Relaxed structures: amorphous SiO2/HfO2 with an oxide layer of 75% Nb and 25% U

Each slab has the added oxide between SiO2 below and HfO2 above. Learned potentials melted, quenched and relaxed it. DFT then relaxed only its middle, for up to 12 steps.

A slab (Hf24Nb6O117Si24U2), relaxed in r2SCAN:
173
Lattice="10.5 0 0 0 10.5 0 0 0 30" pbc="T T F"
O 3.506 0.895 5.183
O 6.03 0.002 5.31
O 0.724 1.404 5.333
O 8.492 1.073 5.411
O 3.828 8.836 5.622
Si 4.524 10.298 5.846
Si 2.151 1.126 6.066
Si 9.848 1.529 6.19
O 7.426 4.479 6.239
O 1.508 7.546 6.183
Si 7.138 0.727 6.255
O 4.62 3.964 6.295
O 1.972 4.996 6.392
O 9.909 5.659 6.473
O 9.697 3.078 6.597
Si 2.565 8.672 6.666
O 6.497 2.115 6.826
O 1.912 10.171 6.787
Si 6.124 3.7 6.898
Si 8.919 4.444 6.945
Si 0.924 6.165 6.857
O 2.488 2.455 6.961
Si 3.104 3.962 6.962
O 7.571 10.186 7.439
O 4.598 0.019 7.484
O 9.974 0.565 7.503
O 3.237 8.404 8.14
Si 8.942 10.105 8.321
O 6.092 4.233 8.441
O 3.309 4.565 8.427
O 0.801 6.593 8.426
O 8.658 4.427 8.563
O 9.435 8.549 8.556
Si 4.135 9.627 8.769
Si 7.355 4.069 9.429
Si 10.495 7.619 9.416
O 5.533 9.191 9.448
O 8.836 0.274 9.784
O 7.453 2.537 9.878
O 3.226 10.225 9.946
Si 3.25 4.611 10.04
O 1.004 8.731 10.035
O 2.964 3.058 10.485
O 4.62 5.213 10.645
O 9.832 6.695 10.585
O 1.203 0.9 10.706
Si 8.015 1.296 10.725
O 7.149 5.059 10.675
Si 1.838 9.906 10.745
O 2.175 5.585 10.798
Si 6.099 9.471 10.924
O 6.729 0.437 11.188
O 7.179 8.322 11.262
Si 1.875 2.215 11.364
O 0.654 3.204 11.661
Si 5.867 5.122 11.66
O 8.89 1.865 11.951
O 4.895 9.392 12.011
Si 9.653 6.033 12.076
O 9.08 4.51 12.247
O 1.947 9.502 12.297
Si 2.125 5.79 12.43
Si 9.796 3.083 12.534
O 5.628 3.777 12.541
O 2.681 1.827 12.723
O 6.082 6.38 12.659
Si 7.194 7.585 12.719
O 0.576 5.952 12.83
O 8.676 7.007 12.913
O 2.765 7.15 13.026
O 2.948 4.557 13.112
Nb 4.071 3.001 13.364
O 5.246 1.24 13.523
Si 2.253 8.586 13.589
O 6.745 8.729 13.803
Nb 5.222 9.894 13.822
O 10.197 2.789 14.074
O 3.6 9.182 14.315
O 7.748 1.35 14.532
O 1.075 8.646 14.691
O 4.341 3.027 15.118
O 7.523 6.699 15.428
O 6.981 3.939 15.487
U 6.512 2.036 15.627
O 5.463 0.042 15.811
O 0.04 0.499 15.838
Nb 10.475 2.375 15.95
O 0.508 4.503 16.054
Nb 0.617 9.263 16.521
O 2.581 10.202 16.535
U 6.456 5.851 16.555
O 8.879 2.498 16.944
O 5.438 7.715 16.94
O 1.432 7.414 17.071
O 9.49 8.661 17.061
O 1.317 2.38 17.223
Nb 4.134 0.153 17.318
O 5.405 2.077 17.325
O 5.115 4.989 17.357
Nb 0.493 5.7 17.387
O 9.102 6.047 17.533
O 0.88 9.585 18.571
O 3.362 1.267 18.659
O 2.026 5.568 18.687
O 3.536 9.137 18.672
O 7.115 3.956 18.834
O 0.011 4.205 18.838
Hf 8.764 7.622 18.816
Hf 5.465 8.173 18.837
O 5.468 10.37 18.765
Hf 8.886 2.866 18.976
O 6.86 6.588 18.978
O 7.373 9.03 18.96
Hf 1.79 2.588 19.218
O 3.63 3.565 19.219
Hf 2.123 7.695 19.208
Hf 5.459 2.689 19.319
O 0.161 7.165 19.308
O 7.469 1.572 19.543
O 10.325 1.596 19.536
O 4.128 6.853 19.653
Hf 3.422 5.173 20.426
Hf 0.358 10.35 20.366
Hf 7.014 10.379 20.411
Hf 3.716 10.477 20.379
Hf 7.271 5.201 20.45
Hf 0.219 5.478 20.536
O 8.818 6.471 20.63
O 2.008 1.143 20.661
O 5.215 1.343 20.783
O 8.982 9.534 20.808
O 1.71 3.897 20.892
O 8.855 3.893 20.86
O 5.423 4.24 20.851
O 2.007 9.1 20.868
O 5.363 9.1 20.918
O 1.91 6.492 20.993
O 0.145 5.081 22.556
O 3.631 5.082 22.556
O 7.135 5.081 22.552
O 0.144 10.333 22.56
O 3.639 10.331 22.564
O 7.143 10.332 22.566
O 7.14 7.805 22.749
O 0.145 2.555 22.759
O 3.642 2.554 22.757
O 7.146 2.556 22.754
O 0.139 7.807 22.752
O 3.638 7.806 22.758
Hf 1.893 3.672 23.045
Hf 5.392 3.671 23.038
Hf 8.896 3.67 23.041
Hf 1.888 8.923 23.045
Hf 5.39 8.923 23.048
Hf 8.89 8.923 23.044
Hf 0.144 1.084 24.148
Hf 3.644 1.086 24.148
Hf 7.145 1.088 24.148
Hf 0.138 6.337 24.141
Hf 3.636 6.333 24.142
Hf 7.137 6.335 24.137
O 1.889 5.043 24.518
O 5.385 5.042 24.507
O 8.889 5.045 24.508
O 1.891 10.292 24.52
O 5.393 10.293 24.521
O 8.898 10.292 24.518
O 1.895 2.235 24.575
O 5.396 2.235 24.567
O 8.894 2.236 24.575
O 1.885 7.485 24.571
O 5.39 7.483 24.57
O 8.886 7.485 24.569

A slab (Hf24Nb6O117Si24U2), relaxed in r2SCAN:
173
Lattice="10.5 0 0 0 10.5 0 0 0 30" pbc="T T F"
O 4.682 3.587 5.229
O 3.889 1.062 5.313
O 7.399 4.626 5.34
O 5.248 6.187 5.306
O 4.439 8.883 5.403
O 0.279 1.008 5.745
O 2.062 2.992 5.665
Si 5.783 4.693 5.724
O 9.86 3.636 5.917
Si 3.622 2.554 5.952
O 8.658 9.953 6.001
O 9.553 6.292 6.075
Si 5.192 7.603 6.101
Si 4.602 10.347 6.11
Si 0.587 2.57 6.237
Si 8.778 4.847 6.241
O 6.201 0.14 6.277
O 6.732 8.081 6.378
O 0.325 8.695 6.512
Si 10.162 10.208 6.543
Si 7.301 9.563 6.78
Si 10.303 7.266 7.166
O 5.727 4.439 7.316
O 4.367 7.405 7.471
O 3.867 2.398 7.571
O 4.069 10.345 7.655
O 8.222 4.952 7.788
O 1.017 6.368 7.782
O 0.714 2.523 7.853
O 10.142 0.188 8.097
O 9.318 7.638 8.41
O 7.586 9.566 8.383
Si 6.739 4.906 8.474
Si 4.22 1.172 8.597
Si 10.347 1.604 8.864
Si 4.479 6.776 8.944
O 8.935 2.369 9.114
O 3.212 5.764 9.118
O 5.999 6.208 9.062
O 5.689 1.259 9.32
Si 1.605 5.99 9.254
Si 8.517 8.655 9.317
O 6.819 3.868 9.672
O 3.151 1.094 9.795
O 0.95 4.675 9.98
O 1.23 7.254 10.217
O 4.397 7.822 10.19
O 0.459 1.364 10.346
Si 8.129 3.164 10.273
O 9.124 9.764 10.383
O 7.678 7.915 10.538
Si 6.159 1.173 10.895
O 9.028 4.311 10.975
O 7.452 2.078 11.275
O 6.577 10.168 11.305
Si 3.424 0.811 11.376
Si 0.095 4.502 11.378
Si 7.913 9.292 11.407
O 3.404 9.73 11.639
Si 3.979 8.226 11.703
O 4.838 1.503 11.764
Si 0.708 1.599 11.933
Si 1.234 7.205 11.854
O 0.378 3.155 12.239
O 2.271 1.456 12.261
O 0.446 5.827 12.258
O 2.804 7.237 12.256
O 0.483 8.495 12.444
O 5.18 8.249 12.806
O 10.433 0.544 12.94
O 8.48 9.255 12.89
Si 10.044 9.48 13.302
O 6.144 0.422 14.29
Nb 5.811 9.159 14.386
O 10.07 8.934 14.862
O 7.288 8.281 15.006
O 2.039 8.192 15.187
O 8.774 0.546 15.321
O 1.198 3.132 15.399
O 1.563 0.358 15.479
O 8.697 3.191 15.701
O 4.562 8.863 15.767
Hf 10.448 1.522 15.909
Hf 7.175 1.625 15.888
O 8.622 6.283 16.035
O 5.357 2.618 16.051
U 8.809 8.717 16.474
O 3.368 4.777 16.559
U 1.938 9.266 16.644
O 6.676 10.215 16.817
Nb 8.491 4.735 16.881
Nb 1.666 3.915 16.967
O 6.629 4.638 17.139
O 0.188 5.109 17.153
O 10.331 10.389 17.282
Nb 4.826 3.783 17.369
O 3.694 0.119 17.511
O 0.038 7.719 17.55
Nb 5.139 9.446 17.573
O 7.685 1.956 17.738
O 0.358 2.381 17.682
O 2.869 7.87 17.75
O 7.812 8.104 17.831
O 3.017 2.791 17.947
O 5.139 8.051 18.848
O 8.933 5.051 18.869
Nb 0.087 6.4 18.92
O 5.302 2.614 18.953
O 1.822 5.128 19.038
O 4.764 5.164 18.986
O 1.793 10.312 19.067
Hf 10.445 0.969 19.186
O 5.446 0.084 19.28
O 8.629 10.336 19.267
Hf 3.404 1.387 19.425
Hf 3.46 6.688 19.405
Hf 7.173 1.38 19.56
O 1.491 7.406 19.921
O 9.155 2.306 20.038
O 1.457 2.138 20.081
O 9.504 7.403 20.056
Hf 5.287 4.081 20.67
Hf 8.605 4.143 20.732
Hf 1.891 3.967 20.773
Hf 8.594 9.032 20.79
Hf 5.39 9.128 20.779
Hf 1.897 9.217 20.778
O 3.668 2.831 20.871
O 6.916 2.86 20.871
O 3.655 8.033 20.905
O 6.94 8.013 20.909
O 3.467 0.067 21.145
O 0.03 4.939 21.118
O 0.052 10.199 21.107
O 6.969 5.273 21.223
O 3.47 5.356 21.19
O 7.019 0.06 21.271
O 1.755 4.096 22.864
O 5.253 4.095 22.864
O 8.749 4.097 22.867
O 1.764 9.346 22.86
O 5.265 9.345 22.865
O 8.76 9.348 22.861
O 1.757 1.375 23.054
O 5.258 1.374 23.061
O 8.757 1.378 23.058
O 1.758 6.624 23.058
O 5.26 6.625 23.06
O 8.759 6.625 23.059
Hf 0.007 0.263 23.34
Hf 3.507 0.261 23.344
Hf 7.008 0.261 23.347
Hf 0.007 5.511 23.347
Hf 3.508 5.511 23.345
Hf 7.007 5.51 23.348
Hf 1.755 2.847 24.447
Hf 5.254 2.849 24.45
Hf 1.761 8.099 24.446
Hf 8.761 8.098 24.448
Hf 8.754 2.847 24.451
Hf 5.262 8.098 24.451
O 0 4.143 24.821
O 3.503 4.146 24.822
O 6.998 4.143 24.825
O 0.01 9.394 24.813
O 3.512 9.397 24.822
O 7.013 9.394 24.823
O 0.007 1.7 24.871
O 3.502 1.703 24.87
O 7.006 1.7 24.875
O 0.011 6.952 24.874
O 3.51 6.955 24.87
O 7.012 6.951 24.876

A slab (Hf24Nb6O117Si24U2), relaxed in r2SCAN:
173
Lattice="10.5 0 0 0 10.5 0 0 0 30" pbc="T T F"
O 6.337 0.711 5.242
O 6.951 3.549 5.172
O 4.456 2.57 5.543
O 8.089 6.135 5.498
O 9.718 8.455 5.555
Si 6.037 2.273 5.684
O 7.079 8.586 5.724
O 1.895 8.942 5.706
O 0.237 0.528 5.849
Si 7.242 4.876 6.144
Si 8.378 7.651 6.09
Si 0.393 9.435 6.148
O 2.039 2.406 6.179
O 3.613 6.975 6.234
O 4.548 9.423 6.213
Si 6.135 9.835 6.163
O 5.799 5.492 6.538
Si 3.227 8.515 6.561
O 9.952 2.892 6.67
Si 0.662 1.818 6.755
Si 3.451 2.865 6.798
O 3.433 4.455 7.08
Si 4.321 5.8 7.104
O 6.229 2.314 7.281
O 8.01 4.345 7.489
O 8.595 7.397 7.677
O 6.647 10.227 7.661
O 0.296 9.447 7.761
Si 8.977 3.139 7.953
O 2.76 8.645 8.135
O 3.767 2.085 8.216
Si 6.831 1.205 8.282
O 0.946 1.65 8.366
O 8.358 1.677 8.384
O 4.397 6.359 8.601
Si 1.286 8.733 8.823
O 0.512 7.299 8.999
Si 9.341 7.426 9.129
O 9.883 3.527 9.238
O 5.936 1.208 9.602
Si 4.35 1.599 9.676
Si 0.461 2.407 9.718
O 8.903 6.107 9.979
O 8.931 8.711 10.084
Si 4.55 6.016 10.156
O 1.32 9.563 10.175
O 3.576 0.334 10.307
O 5.781 4.974 10.402
O 1.731 3.059 10.485
O 3.213 5.249 10.588
O 10.242 1.389 10.759
O 4.447 2.743 10.815
O 0.699 5.343 10.934
O 4.769 7.325 11.062
Si 2.465 10.056 11.193
Si 1.983 4.48 11.262
Si 9.742 5.802 11.337
Si 5.555 3.739 11.417
O 6.979 3.168 11.913
O 7.228 7.607 11.923
O 2.886 8.748 12.003
O 9.944 7.222 12.123
U 8.563 8.747 12.229
O 1.764 0.538 12.254
Si 0.249 1.088 12.269
O 9.073 4.662 12.253
Si 4.189 7.921 12.462
O 4.862 4.272 12.798
O 2.185 4.439 12.868
O 9.722 10.479 12.948
Si 7.939 3.875 13.04
O 0.262 2.44 13.119
O 5.131 9.089 13.092
O 3.872 6.777 13.545
O 7.219 10.354 13.872
O 7.178 4.844 14.108
O 8.27 2.717 14.161
O 8.557 7.907 14.189
U 3.718 4.767 14.319
Si 5.856 9.649 14.415
O 2.649 2.787 14.826
Nb 0.853 2.91 14.906
O 10.445 4.642 15.01
Hf 8.607 0.835 15.083
O 5.359 2.689 15.189
O 6.255 8.397 15.402
O 10.476 1.385 15.53
O 4.975 10.461 15.522
Nb 6.856 3.638 15.631
O 5.357 5.156 15.832
O 2.743 5.333 15.773
Nb 8.271 7.971 16.029
O 7.368 1.743 16.316
O 8.834 9.675 16.278
O 9.732 6.861 16.653
Nb 10.125 4.993 16.843
O 0.935 3.483 16.95
O 8.483 4.25 16.958
Hf 5.252 1.499 17.08
Hf 5.102 8.821 17.171
O 4.225 7.008 17.399
O 7.051 7.375 17.408
O 3.732 3.167 17.502
O 6.146 3.573 17.542
Nb 4.558 5.108 17.632
O 6.562 10.242 17.632
O 3.903 0.056 17.855
Hf 2.044 3.335 18.683
O 0.366 5.183 18.777
O 2.906 5.194 18.758
O 1.823 8.712 18.823
O 0.9 1.569 18.895
O 6.059 1.685 19.108
O 5.732 5.357 19.108
O 5.541 8.581 19.163
Hf 2.256 0.062 19.372
Hf 1.827 6.856 19.449
Hf 7.037 7.021 19.446
Nb 7.268 10.22 19.419
Hf 7.048 3.665 19.5
O 8.743 0.752 19.607
O 8.204 8.643 19.618
O 8.235 5.492 19.822
O 3.218 2.133 19.857
O 8.842 3.191 20.347
Hf 10.27 1.629 20.61
Hf 9.989 4.963 20.711
O 3.258 7.038 20.706
O 3.719 10.255 20.727
Hf 4.852 1.551 20.763
O 0.865 3.429 20.949
Hf 4.552 8.406 20.897
O 0.624 6.635 20.994
O 1.016 0.11 21.063
O 6.049 3.258 21.119
O 6.267 10.427 21.098
O 6.178 7.157 21.214
O 4.93 1.643 22.825
O 10.181 1.643 22.819
O 4.931 5.143 22.826
O 10.181 5.144 22.82
O 4.931 8.642 22.825
O 10.182 8.642 22.821
O 2.208 1.638 23.021
O 7.456 1.638 23.021
O 2.209 5.138 23.019
O 7.457 5.139 23.02
O 2.21 8.638 23.017
O 7.459 8.637 23.021
Hf 1.096 3.388 23.304
Hf 6.345 3.388 23.309
Hf 1.096 6.888 23.303
Hf 6.345 6.888 23.309
Hf 1.097 10.388 23.304
Hf 6.346 10.387 23.31
Hf 3.681 1.637 24.41
Hf 8.934 1.637 24.405
Hf 3.68 5.137 24.409
Hf 8.933 5.138 24.406
Hf 3.681 8.636 24.408
Hf 8.934 8.636 24.407
O 2.536 3.389 24.831
O 4.977 3.39 24.783
O 7.788 3.388 24.831
O 10.228 3.389 24.776
O 2.535 6.888 24.831
O 4.977 6.891 24.783
O 7.788 6.887 24.834
O 10.229 6.891 24.778
O 2.536 10.388 24.832
O 4.977 10.39 24.782
O 7.788 10.388 24.833
O 10.228 10.392 24.777

A slab (Hf24Nb6O117Si24U2), relaxed in r2SCAN:
173
Lattice="10.5 0 0 0 10.5 0 0 0 30" pbc="T T F"
O 7.549 8.555 5.099
O 10.416 8.448 5.236
O 9.002 6.321 5.28
O 5.518 10.246 5.443
O 6.22 2.295 5.631
Si 8.935 7.883 5.64
O 3.552 1.296 5.741
O 8.865 1.651 5.824
O 2.024 6.709 5.893
O 2.268 9.375 5.852
O 0.997 1.225 5.969
O 0.493 4.634 6.039
Si 5.123 1.172 6.121
O 8.237 4.099 6.09
Si 1.264 8.144 6.14
Si 6.49 9.203 6.178
Si 7.66 2.62 6.343
Si 9.44 5.14 6.309
Si 2.34 0.419 6.375
Si 10.136 1.412 6.794
Si 1.809 5.321 6.759
O 5.609 8.139 7.034
O 3.163 4.462 7.061
O 8.773 8.165 7.249
O 7.305 10.165 7.226
O 9.89 0.076 7.672
O 0.75 8.021 7.689
O 5.156 1.197 7.759
O 10.246 2.674 7.822
O 9.471 5.821 7.786
O 7.465 2.416 7.947
O 2.434 0.303 7.985
Si 8.641 9.618 7.951
O 1.423 5.681 8.312
O 5.323 3.706 8.459
Si 4.047 4.688 8.454
O 4.529 6.225 8.465
Si 0.167 6.698 8.485
Si 5.025 7.752 8.509
Si 6.013 2.256 8.656
O 3.753 8.69 8.926
Si 2.892 9.982 9.269
Si 10.206 2.514 9.543
O 8.621 9.41 9.533
O 6.168 7.939 9.622
O 3.204 4.292 9.729
O 10.16 7.228 9.934
O 0.275 1.105 10.133
O 6.092 1.709 10.142
O 0.692 3.651 10.104
O 1.627 9.406 10.076
O 3.566 0.617 10.235
O 8.795 2.706 10.386
Si 9.287 8.416 10.638
Si 2.091 4.016 10.811
Si 0.801 10.381 11.065
Si 6.471 8.203 11.204
O 5.529 4.848 11.278
O 6.328 9.825 11.396
Si 6.064 0.877 11.497
O 8.044 7.82 11.464
O 10.137 9.408 11.628
Si 3.182 1.251 11.69
O 2.696 2.79 11.707
O 1.803 5.356 11.687
Si 8.401 2.848 11.971
O 1.87 0.41 12.194
O 5.59 7.324 12.188
O 4.683 1.077 12.403
O 7.203 1.668 12.406
O 8.016 4.296 12.534
O 9.676 2.46 12.945
U 5.876 5.28 12.976
O 5.235 3.405 13.475
Nb 1.876 5.879 13.5
O 1.395 7.601 13.94
O 3.556 5.569 13.967
O 0.677 4.621 14.287
Hf 5.961 1.912 14.426
O 6.289 8.67 14.412
Nb 9.589 3.593 14.514
O 7.686 3.028 14.795
O 6.346 5.515 14.802
O 2.4 10.067 15.038
O 4.406 0.967 15.225
O 7.335 0.554 15.397
O 8.814 5.087 15.654
U 1.293 8.845 15.827
O 10.148 2.559 15.949
Nb 6.689 9.309 15.944
O 9.902 10.19 16.054
O 5.413 3.272 16.162
Nb 7.099 4.137 16.353
O 0.02 7.573 16.417
O 2.955 7.63 16.564
Nb 3.621 0.43 16.839
O 2.44 2.13 16.916
Nb 8.85 0.913 17.006
O 7.643 7.981 17.001
O 5.119 9.62 17.11
O 7.87 2.728 17.344
Hf 9.116 6.389 17.272
O 0.243 4.984 17.512
O 2.163 9.984 17.531
Hf 3.864 3.428 17.601
O 4.174 5.432 17.605
O 7.246 5.435 17.748
Hf 0.667 3.012 17.826
Si 3.478 6.903 17.92
O 7.564 10.448 17.935
O 4.593 1.504 18.147
O 10.095 1.313 18.363
O 4.809 7.49 18.742
O 2.221 6.721 18.897
O 2.293 3.746 18.981
Hf 6.348 8.933 19
O 9.716 6.901 19.142
O 4.95 3.635 19.306
O 10.22 3.71 19.517
Hf 5.853 5.595 19.486
Hf 0.821 5.508 19.648
Hf 5.771 1.707 19.911
O 5.412 10.261 20.025
O 6.97 7.164 20.077
O 7.951 9.331 20.249
O 7.252 4.436 20.265
O 7.692 1.737 20.558
Hf 8.861 3.613 20.938
Hf 8.822 7.472 20.889
Hf 9.135 0.287 21.013
Hf 3.475 3.974 20.976
O 1.921 5.082 21.21
O 4.774 5.425 21.224
O 9.771 5.575 21.326
O 4.66 2.185 21.401
O 10.103 9.007 21.408
O 10.114 1.965 21.458
O 8.81 0.266 23.047
O 8.806 3.774 23.047
O 8.807 7.266 23.047
O 3.559 0.267 23.055
O 3.554 3.77 23.057
O 3.555 7.267 23.057
O 0.837 0.263 23.246
O 6.084 0.265 23.248
O 0.834 3.762 23.249
O 6.081 3.766 23.252
O 0.834 7.262 23.251
O 6.083 7.265 23.253
Hf 4.971 2.014 23.541
Hf 10.224 2.011 23.531
Hf 4.969 5.516 23.542
Hf 10.221 5.512 23.534
Hf 4.972 9.015 23.54
Hf 10.224 9.011 23.532
Hf 2.306 0.261 24.639
Hf 7.56 0.263 24.633
Hf 2.305 3.761 24.641
Hf 7.559 3.765 24.635
Hf 2.306 7.261 24.641
Hf 7.56 7.263 24.636
O 3.602 2.015 25.012
O 8.854 2.017 25.001
O 3.6 5.516 25.015
O 8.852 5.517 25.008
O 3.602 9.014 25.012
O 8.854 9.014 25.003
O 1.16 2.01 25.062
O 6.415 2.014 25.062
O 1.159 5.51 25.064
O 6.412 5.515 25.065
O 1.16 9.013 25.063
O 6.414 9.016 25.063

A slab (Hf24Nb6O117Si24U2), relaxed in r2SCAN:
173
Lattice="10.5 0 0 0 10.5 0 0 0 30" pbc="T T F"
O 5.884 4.93 5.268
O 6.747 2.186 5.354
O 7.482 9.965 5.42
O 4.007 6.961 5.553
O 6.456 7.503 5.566
O 4.28 2.982 5.717
O 2.395 1.121 5.836
O 2.08 8.963 5.761
Si 5.82 3.424 5.924
O 1.711 3.65 5.92
O 1.597 6.34 5.89
Si 5.43 6.338 5.996
Si 7.099 0.85 6.221
Si 2.645 7.499 6.242
Si 7.484 8.54 6.232
O 9.919 5.189 6.34
O 8.898 7.745 6.279
Si 2.865 2.581 6.357
Si 1.023 4.974 6.531
Si 1.762 10.338 6.591
O 0.201 0.15 6.92
O 5.765 0.5 7.12
O 8.332 1.097 7.24
Si 9.241 6.435 7.169
O 6.34 3.605 7.465
O 5.428 6.012 7.611
O 2.886 7.628 7.847
O 7.07 8.876 7.78
O 7.943 5.783 7.86
O 3.097 2.569 7.956
O 2.472 10.2 8.035
Si 9.657 0.679 8.051
O 1.308 4.886 8.133
Si 6.574 5.019 8.247
O 10.321 6.966 8.29
Si 6.027 9.979 8.371
O 10.076 2.051 8.845
Si 3.154 8.936 8.768
O 4.735 9.194 8.899
Si 0.518 5.784 9.203
O 9.855 10.345 9.463
O 6.701 0.268 9.62
Si 2.863 2.389 9.554
O 6.625 4.733 9.823
O 9.944 4.761 9.889
O 1.69 1.391 10.066
Si 0.078 1.222 10.187
O 2.647 3.832 10.231
O 2.345 8.779 10.162
O 4.165 1.758 10.32
O 1.55 6.195 10.381
Si 6.944 0.826 11.123
O 7.003 2.471 11.14
O 9.975 2.281 11.306
Si 9.952 3.906 11.277
Si 6.982 4.078 11.256
Si 2.113 4.939 11.264
Si 1.949 9.381 11.612
O 8.262 0.096 11.714
O 0.458 10.209 11.69
Si 4.157 1.088 11.813
O 8.487 4.442 11.878
O 3.125 10.398 11.936
O 5.653 0.516 12.06
O 0.805 4.365 12.066
O 5.997 4.916 12.245
O 3.341 5.356 12.195
O 9.44 8.131 12.213
Si 9.473 9.74 12.401
O 2.028 8.248 12.765
O 3.66 2.135 12.965
Si 4.667 5.335 13.106
U 8.548 6.617 13.487
O 7.175 7.911 13.626
O 4.7 6.817 13.813
O 9.465 10.155 13.969
O 10.038 5.622 14.159
O 4.641 4.282 14.303
Nb 2.961 7.886 14.443
O 2.087 6.29 14.748
O 3.085 9.894 14.667
Nb 3.875 2.616 14.796
O 7.407 5.728 14.836
O 9.546 7.811 15.099
O 5.404 1.909 15.358
Hf 6.058 7.116 15.568
Nb 8.784 9.518 15.684
O 7.668 0.643 15.838
O 2.737 3.775 15.896
Hf 0.442 6.65 15.879
O 4.328 8.181 15.93
O 1.794 8.334 16.066
O 2.979 1.368 16.251
O 7.285 8.538 16.268
O 7.888 3.324 16.406
Nb 3.288 9.878 16.559
O 0.359 2.473 17.107
O 10.438 5.049 17.052
O 5.745 5.958 17.077
O 9.9 9.864 17.056
U 6.68 1.559 17.177
Nb 2.102 2.838 17.387
O 4.932 10.196 17.498
Nb 9.204 3.614 17.617
O 10.316 7.334 17.796
O 2.184 10.093 18.141
O 5.698 2.625 18.203
O 8.679 1.892 18.325
O 2.118 4.489 18.535
Hf 0.454 9.091 18.682
O 7.816 4.551 18.819
O 7.125 0.148 18.91
O 3.037 2.132 18.93
Hf 6.009 5.757 19
Hf 0.577 5.856 19.049
O 7.105 7.605 18.99
O 1.842 7.538 19.059
Hf 5.697 9.194 19.275
O 0.324 0.653 19.54
O 10.187 3.932 19.474
O 4.656 7.339 19.5
O 4.69 4.551 19.865
Hf 8.817 0.761 19.976
O 9.341 9.171 19.965
Hf 2.275 0.612 20.168
O 3.946 9.709 20.231
Hf 2.928 3.986 20.335
O 9.629 6.23 20.4
Hf 8.188 7.677 20.636
Hf 3.042 7.804 20.6
Hf 8.632 4.317 20.704
O 8.114 2.38 20.936
O 1.982 5.776 20.859
O 1.546 9.263 20.888
O 7.081 5.813 20.967
O 6.766 9.195 21.003
O 1.889 2.368 21.068
O 5.12 0.609 22.568
O 10.368 0.612 22.566
O 5.115 4.099 22.57
O 10.364 4.099 22.576
O 5.118 7.599 22.563
O 10.367 7.598 22.565
O 2.393 0.602 22.757
O 7.643 0.605 22.764
O 2.389 4.098 22.77
O 7.64 4.102 22.773
O 2.389 7.596 22.754
O 7.64 7.604 22.761
Hf 1.277 9.35 23.043
Hf 1.273 2.349 23.056
Hf 6.525 2.353 23.058
Hf 1.272 5.846 23.055
Hf 6.525 5.852 23.052
Hf 6.527 9.354 23.051
Hf 3.859 0.599 24.147
Hf 3.857 7.596 24.142
Hf 9.109 7.602 24.148
Hf 9.112 0.603 24.151
Hf 3.86 4.097 24.153
Hf 9.108 4.101 24.159
O 10.401 2.349 24.53
O 5.149 2.351 24.527
O 5.148 5.851 24.519
O 10.399 5.854 24.527
O 5.148 9.35 24.515
O 10.4 9.354 24.51
O 2.709 2.345 24.582
O 7.961 2.352 24.586
O 2.71 5.852 24.579
O 7.959 5.857 24.581
O 2.71 9.347 24.568
O 7.961 9.353 24.579
